Relaxed structures: Ba2AuO2Cl

One point defect at a time was put into Ba2AuO2Cl: O vacancy; Ba vacancy; Au vacancy. The perfect cell has 42 atoms. Its lattice was held, and the atoms relaxed.

Ba2AuO2Cl (R-3m), relaxed in r2SCAN:
{"group": "R-3m", "cell": {"a": 4.318, "c": 28.989}, "sites": [["Au", "3a", 0, 0, 0], ["Ba", "6c", 0, 0, 0.2433], ["Cl", "3b", 0, 0, 0.5], ["O", "6c", 0, 0, 0.0691]]}

A neutral O vacancy in Ba2AuO2Cl (R-3m), 42-atom cell, relaxed in r2SCAN:
{"group": "R3", "cell": {"a": 11.425, "c": 28.989}, "sites": [["Au", "3a", 0, 0, 0.8725], ["Au", "9b", 0.0492, 0.2366, 0.5235], ["Au", "9b", 0.1408, 0.7104, 0.857], ["Ba", "3a", 0, 0, 0.1], ["Ba", "3a", 0, 0, 0.6151], ["Ba", "9b", 0.0446, 0.2381, 0.2798], ["Ba", "9b", 0.0466, 0.231, 0.7694], ["Ba", "9b", 0.1371, 0.7154, 0.6124], ["Ba", "9b", 0.1447, 0.7165, 0.0992], ["Cl", "3a", 0, 0, 0.3558], ["Cl", "9b", 0.0456, 0.2317, 0.0212], ["Cl", "9b", 0.1417, 0.716, 0.3564], ["O", "3a", 0, 0, 0.788], ["O", "9b", 0.0491, 0.2372, 0.5928], ["O", "9b", 0.05, 0.2376, 0.4546], ["O", "9b", 0.1399, 0.7099, 0.9262], ["O", "9b", 0.1415, 0.712, 0.7881]]}

A neutral O vacancy in Ba2AuO2Cl (R-3m), 42-atom cell, relaxed in PBEsol:
{"group": "R3", "cell": {"a": 11.306, "c": 28.649}, "sites": [["Au", "3a", 0, 0, 0.4436], ["Au", "9b", 0.0493, 0.2367, 0.0949], ["Au", "9b", 0.1409, 0.7108, 0.4285], ["Ba", "3a", 0, 0, 0.187], ["Ba", "3a", 0, 0, 0.6709], ["Ba", "9b", 0.045, 0.2383, 0.8518], ["Ba", "9b", 0.0466, 0.2313, 0.3405], ["Ba", "9b", 0.1384, 0.7151, 0.1838], ["Ba", "9b", 0.1445, 0.7164, 0.6702], ["Cl", "3a", 0, 0, 0.9273], ["Cl", "9b", 0.0456, 0.2316, 0.5926], ["Cl", "9b", 0.1417, 0.7154, 0.9279], ["O", "3a", 0, 0, 0.36], ["O", "9b", 0.0493, 0.2373, 0.1646], ["O", "9b", 0.05, 0.2377, 0.0256], ["O", "9b", 0.1402, 0.7104, 0.4981], ["O", "9b", 0.1416, 0.7122, 0.3592]]}

A neutral O vacancy in Ba2AuO2Cl (R-3m), 42-atom cell, relaxed in r2SCAN+D3(BJ):
{"group": "R3", "cell": {"a": 11.378, "c": 28.814}, "sites": [["Au", "3a", 0, 0, 0.128], ["Au", "9b", 0.0441, 0.8076, 0.8096], ["Au", "9b", 0.1459, 0.43, 0.1432], ["Ba", "3a", 0, 0, 0.3846], ["Ba", "3a", 0, 0, 0.9001], ["Ba", "9b", 0.0485, 0.8048, 0.0541], ["Ba", "9b", 0.0498, 0.8113, 0.5678], ["Ba", "9b", 0.14, 0.4284, 0.3865], ["Ba", "9b", 0.1486, 0.4354, 0.8977], ["Cl", "3a", 0, 0, 0.6442], ["Cl", "9b", 0.049, 0.8082, 0.3102], ["Cl", "9b", 0.1469, 0.435, 0.6452], ["O", "3a", 0, 0, 0.2121], ["O", "9b", 0.0437, 0.8067, 0.74], ["O", "9b", 0.0455, 0.8082, 0.8788], ["O", "9b", 0.1453, 0.4292, 0.0736], ["O", "9b", 0.1457, 0.4291, 0.2124]]}

A neutral Ba vacancy in Ba2AuO2Cl (R-3m), 42-atom cell, spin-polarized, relaxed in r2SCAN:
{"group": "R3", "cell": {"a": 11.425, "c": 28.989}, "sites": [["Au", "3a", 0, 0, 0.8572], ["Au", "9b", 0.0518, 0.2369, 0.5233], ["Au", "9b", 0.1281, 0.7199, 0.8598], ["Ba", "3a", 0, 0, 0.6127], ["Ba", "9b", 0.0397, 0.2343, 0.7655], ["Ba", "9b", 0.0496, 0.2423, 0.2793], ["Ba", "9b", 0.1473, 0.72, 0.0973], ["Ba", "9b", 0.1474, 0.716, 0.6171], ["Cl", "3a", 0, 0, 0.3539], ["Cl", "9b", 0.0482, 0.2519, 0.0211], ["Cl", "9b", 0.143, 0.7124, 0.3555], ["O", "3a", 0, 0, 0.7883], ["O", "3a", 0, 0, 0.9263], ["O", "9b", 0.0511, 0.2395, 0.5923], ["O", "9b", 0.0518, 0.235, 0.4547], ["O", "9b", 0.1119, 0.7246, 0.794], ["O", "9b", 0.1423, 0.7161, 0.9273]]}

A neutral Ba vacancy in Ba2AuO2Cl (R-3m), 42-atom cell, spin-polarized, relaxed in PBEsol:
{"group": "R3", "cell": {"a": 11.306, "c": 28.649}, "sites": [["Au", "3a", 0, 0, 0.4288], ["Au", "9b", 0.0507, 0.2361, 0.0948], ["Au", "9b", 0.1234, 0.721, 0.4317], ["Ba", "3a", 0, 0, 0.1845], ["Ba", "9b", 0.0403, 0.2347, 0.3363], ["Ba", "9b", 0.0491, 0.2405, 0.8506], ["Ba", "9b", 0.1455, 0.7185, 0.6679], ["Ba", "9b", 0.1471, 0.7163, 0.1889], ["Cl", "3a", 0, 0, 0.9251], ["Cl", "9b", 0.0485, 0.2533, 0.5923], ["Cl", "9b", 0.1438, 0.7125, 0.9266], ["O", "3a", 0, 0, 0.3598], ["O", "3a", 0, 0, 0.498], ["O", "9b", 0.05, 0.234, 0.0259], ["O", "9b", 0.0505, 0.2392, 0.164], ["O", "9b", 0.1063, 0.7263, 0.3652], ["O", "9b", 0.1414, 0.7162, 0.4998]]}

A neutral Ba vacancy in Ba2AuO2Cl (R-3m), 42-atom cell, spin-polarized, relaxed in r2SCAN+D3(BJ):
{"group": "R3", "cell": {"a": 11.378, "c": 28.814}, "sites": [["Au", "3a", 0, 0, 0.1431], ["Au", "9b", 0.0525, 0.7973, 0.8071], ["Au", "9b", 0.1486, 0.4294, 0.1433], ["Ba", "3a", 0, 0, 0.3868], ["Ba", "9b", 0.0487, 0.8137, 0.0494], ["Ba", "9b", 0.0545, 0.8141, 0.5694], ["Ba", "9b", 0.1389, 0.4312, 0.9013], ["Ba", "9b", 0.1407, 0.4244, 0.387], ["Cl", "3a", 0, 0, 0.6459], ["Cl", "9b", 0.0461, 0.8095, 0.3109], ["Cl", "9b", 0.1307, 0.4163, 0.6453], ["O", "3a", 0, 0, 0.0737], ["O", "3a", 0, 0, 0.2123], ["O", "9b", 0.0494, 0.8093, 0.7392], ["O", "9b", 0.0564, 0.7833, 0.8734], ["O", "9b", 0.1451, 0.4272, 0.074], ["O", "9b", 0.1507, 0.431, 0.2123]]}

A neutral Au vacancy in Ba2AuO2Cl (R-3m), 42-atom cell, spin-polarized, relaxed in r2SCAN:
{"group": "R-3", "cell": {"a": 11.425, "c": 28.989}, "sites": [["Au", "18f", 0.0486, 0.2359, 0.6672], ["Ba", "6c", 0, 0, 0.24], ["Ba", "18f", 0.0451, 0.2288, 0.9105], ["Ba", "18f", 0.0517, 0.2396, 0.4237], ["Cl", "3b", 0, 0, 0.5], ["Cl", "18f", 0.0473, 0.2448, 0.167], ["O", "6c", 0, 0, 0.0768], ["O", "18f", 0.0461, 0.2359, 0.7358], ["O", "18f", 0.0522, 0.238, 0.5987]]}

A neutral Au vacancy in Ba2AuO2Cl (R-3m), 42-atom cell, spin-polarized, relaxed in PBEsol:
{"group": "R-3", "cell": {"a": 11.306, "c": 28.649}, "sites": [["Au", "18f", 0.0484, 0.2355, 0.6673], ["Ba", "6c", 0, 0, 0.2395], ["Ba", "18f", 0.0451, 0.2289, 0.9099], ["Ba", "18f", 0.0518, 0.2396, 0.4241], ["Cl", "3b", 0, 0, 0.5], ["Cl", "18f", 0.0476, 0.2452, 0.1669], ["O", "6c", 0, 0, 0.0775], ["O", "18f", 0.0463, 0.2359, 0.7363], ["O", "18f", 0.0523, 0.2383, 0.5983]]}

A neutral Au vacancy in Ba2AuO2Cl (R-3m), 42-atom cell, spin-polarized, relaxed in r2SCAN+D3(BJ):
{"group": "R-3", "cell": {"a": 11.378, "c": 28.814}, "sites": [["Au", "18f", 0.0484, 0.813, 0.6672], ["Ba", "6c", 0, 0, 0.2394], ["Ba", "18f", 0.0451, 0.8162, 0.9107], ["Ba", "18f", 0.0517, 0.812, 0.4241], ["Cl", "3b", 0, 0, 0.5], ["Cl", "18f", 0.0469, 0.8025, 0.1668], ["O", "6c", 0, 0, 0.0761], ["O", "18f", 0.0461, 0.8105, 0.7361], ["O", "18f", 0.0521, 0.8142, 0.5983]]}
